Relaxed point defects in SiO2 (P43212)

Each is one defect in a periodic cell, named by the atoms that it adds and removes. Nearby atoms may have rearranged, and its site needn't be the most stable one. Unless it was free, the lattice is the bulk crystal's, which may come from another functional.

One interstitial P atom (O48PSi24, net moment 1 μB), relaxed in r2SCAN with the lattice free:
73
Lattice="-7.5842 -7.51 0.1363 -7.4673 7.3938 0.0723 -7.3962 -0.0182 -8.7157" pbc="T T T"
Si -9.719 0.861 -8.662
O -8.144 0.653 -8.567
Si -13.979 -2.644 -8.545
O -13.644 6.321 -8.434
Si -21.61 0.376 -8.347
O -16.264 0.169 -8.228
Si -14.66 0.307 -8.201
Si -17.775 0.698 -8.211
O -10.15 2.336 -8.169
O -13.986 -1.143 -7.951
O -17.861 2.246 -7.756
O -10.455 -0.226 -7.723
O -14.038 3.862 -7.602
O -14.232 -3.691 -7.347
O -13.597 -6.25 -7.11
O -18.533 -0.239 -7.136
O -17.971 -2.811 -7.038
O -10.476 -2.699 -6.96
O -14.142 1.269 -7.005
Si -10.542 3.132 -6.823
Si -10.63 -4.232 -6.515
Si -13.631 2.73 -6.529
Si -13.619 -4.816 -6.361
Si -10.375 -1.186 -6.431
O -12.033 2.744 -6.337
Si -18.069 -1.451 -6.178
O -12.11 -4.465 -5.92
O -8.946 -1.029 -5.683
O -9.537 2.752 -5.631
O -16.636 -1.109 -5.505
O -9.553 -4.595 -5.383
O -11.592 -0.84 -5.426
O -11.634 5.787 -5.219
O -14.382 3.008 -5.12
O -14.52 -4.863 -5.029
O -14.118 -1.075 -4.67
O -6.562 -0.685 -4.64
Si -8.407 2.468 -4.527
Si -8.149 -0.563 -4.356
Si -15.738 2.504 -4.382
Si -15.642 -0.661 -4.31
Si -12.584 -0.979 -4.163
Si -5.089 -1.051 -4.101
O -15.701 0.928 -4.068
O -8.59 0.95 -4.024
O -4.341 0.271 -3.543
O -12.234 -2.326 -3.347
O -8.591 3.476 -3.292
O -12.398 0.308 -3.204
O -8.417 -4.106 -3.059
O -8.545 -1.468 -3.09
O -5.209 -2.196 -2.969
O -16.117 -1.401 -2.958
O -11.596 -4.764 -2.676
Si -4.023 1.227 -2.296
O -11.984 2.708 -2.288
Si -8.82 4.731 -2.31
Si -8.733 -2.787 -2.186
Si -11.721 -3.245 -2.13
Si -12.25 1.175 -1.86
Si -11.884 4.258 -1.841
O -10.338 4.711 -1.761
O -10.254 -2.785 -1.646
O -2.693 0.763 -1.518
P -6.779 1.199 -1.454
O -5.166 1.067 -1.141
O -7.817 4.664 -1.056
O -11.021 0.595 -0.97
O -13.6 1.076 -0.969
O -12.759 -3.171 -0.898
O -7.751 -2.769 -0.922
O -5.136 -2.944 -0.482
Si -6.469 4.811 -0.187

One interstitial F atom (FO48Si24, net moment 1 μB), relaxed in r2SCAN with the lattice free:
73
Lattice="-7.493 -7.3671 0.0445 -7.5416 7.4172 0.1422 0.0886 7.3322 -8.8923" pbc="T T T"
Si -6.947 7.978 -8.724
Si -10.016 8.291 -8.704
Si -2.384 8.454 -8.677
Si -7.122 4.907 -8.606
O -6.599 6.415 -8.567
O -6.88 13.674 -8.48
O -10.286 9.776 -8.117
O -6.071 3.882 -7.973
O -10.107 2.521 -7.914
O -6.007 1.25 -7.837
F -8.412 4.85 -7.686
O -2.776 7.254 -7.682
O -10.33 7.185 -7.578
O -6.471 11.292 -7.553
O -6.731 8.689 -7.289
O -2.876 4.682 -7.116
Si -5.929 2.614 -6.981
Si -3.011 3.101 -6.848
O -10.865 4.776 -6.664
Si -6.177 10.038 -6.586
Si -10.658 3.186 -6.544
Si -2.83 6.171 -6.504
O -4.483 2.73 -6.287
Si -10.461 6.282 -6.255
O -12.099 2.527 -6.231
O -7.083 2.624 -5.873
O -8.974 -1.073 -5.586
O -4.138 6.436 -5.604
O -9.503 9.993 -5.616
O -9.086 6.296 -5.407
O -9.659 2.839 -5.324
O -11.641 6.905 -5.335
O -6.931 10.231 -5.175
O -6.55 -0.985 -4.675
Si -8.2 2.5 -4.728
O -6.587 6.539 -4.703
Si -8.351 9.867 -4.503
Si -8.076 -0.578 -4.351
Si -5.031 6.553 -4.277
Si -5.019 -0.84 -4.201
Si -8.108 6.804 -4.232
O -8.208 1.008 -4.128
O -8.345 8.366 -3.924
O -12.16 0.563 -3.466
O -7.835 3.522 -3.539
O -1.1 3.461 -3.441
O -12.065 5.163 -3.426
O -4.735 5.302 -3.307
O -4.911 0.333 -3.111
O -8.582 -1.289 -2.997
O -8.423 5.992 -2.862
O -4.646 2.857 -2.475
Si -8.5 4.443 -2.394
Si -8.778 -2.738 -2.317
O -12.347 2.831 -2.154
O -10.028 3.982 -2.185
Si -11.609 4.254 -2.176
Si -4.324 4.38 -2.057
Si -12.304 1.225 -2.004
Si -4.752 1.36 -1.889
O -10.25 -2.813 -1.669
O -13.705 0.732 -1.362
O -7.657 -2.916 -1.174
O -4.539 -2.217 -1.051
O -11.065 0.745 -1.087
O -3.397 1.011 -1.094
O -7.714 4.246 -1.006
O -6.045 1.299 -0.921
O -5.148 4.802 -0.734
O -8.57 0.828 -0.301
O -0.927 1.031 -0.23
Si -6.59 4.835 -0.005
Si -14.453 0.532 0.056

One interstitial B atom (BO48Si24, net moment 1 μB), relaxed in r2SCAN with the lattice free:
73
Lattice="-7.4258 -7.4946 0.0382 -7.2793 7.3514 -0.1028 -0.1131 -7.3368 -9.0113" pbc="T T T"
O -6.466 -8.271 -8.643
Si -9.855 -6.49 -8.569
O -3.006 -5.322 -8.184
O -2.481 -7.929 -8.149
O -13.798 -6.042 -8.035
O -6.527 -5.768 -7.913
O -6.483 -10.74 -7.79
O -10.299 -7.844 -7.826
O -6.961 -3.155 -7.793
O -9.644 -5.295 -7.501
O -10.22 -10.373 -7.229
Si -13.552 -4.769 -7.085
O -10.485 -2.816 -7.123
Si -6.409 -4.457 -6.987
Si -3.295 -4.37 -6.911
Si -10.249 -1.245 -6.878
Si -10.274 -8.889 -6.609
Si -10.527 -4.321 -6.558
O -4.862 -4.319 -6.553
O -12.052 -4.829 -6.49
O -4.417 -7.899 -6.431
O -14.578 -4.835 -5.856
O -9.114 -1.031 -5.752
O -8.969 -8.69 -5.689
O -4.159 -1.184 -5.743
O -2.493 -4.905 -5.608
O -7.26 -4.586 -5.631
O -6.555 -7.873 -5.42
B -5.217 -8.047 -5.332
O -9.856 -4.383 -5.091
O -6.605 -0.959 -4.989
Si -8.377 2.365 -4.892
Si -7.982 -7.977 -4.644
Si -8.415 -4.907 -4.56
Si -8.122 -0.662 -4.531
Si -5.091 -1.037 -4.447
O -8.481 -6.492 -4.286
O -8.265 0.909 -4.213
Si -11.503 -1.216 -3.774
O -8.297 3.432 -3.699
O -4.672 0.286 -3.615
O -4.956 -2.323 -3.481
O -7.95 -8.839 -3.278
O -8.119 -4.143 -3.179
O -8.436 -1.511 -3.191
O -12.323 -2.301 -2.856
O -11.14 0.127 -2.909
O -4.192 -4.634 -2.585
Si -1.102 -2.676 -2.588
O -11.762 -4.859 -2.511
Si -4.167 -3.047 -2.276
Si -8.545 -2.86 -2.3
O -2.657 -2.482 -2.185
Si -4.626 1.088 -2.22
Si -11.69 1.298 -1.96
Si -11.606 -3.385 -1.887
O -10.043 -3.024 -1.71
O -5.976 -6.307 -1.525
O -6.047 0.942 -1.465
O -7.524 4.384 -1.354
O -3.457 0.509 -1.268
O -7.553 -2.786 -1.045
O -4.91 -2.757 -0.872
O -8.38 -6.531 -0.61
O -10.9 1.305 -0.561
O -4.984 4.227 -0.525
O -8.373 0.607 -0.366
Si -6.836 -6.839 -0.262
Si -6.466 4.835 -0.213
Si -6.297 -2.474 -0.091
Si -6.785 0.551 -0.085
O -6.427 6.44 -0.13
Si -2.433 0.737 -0.048
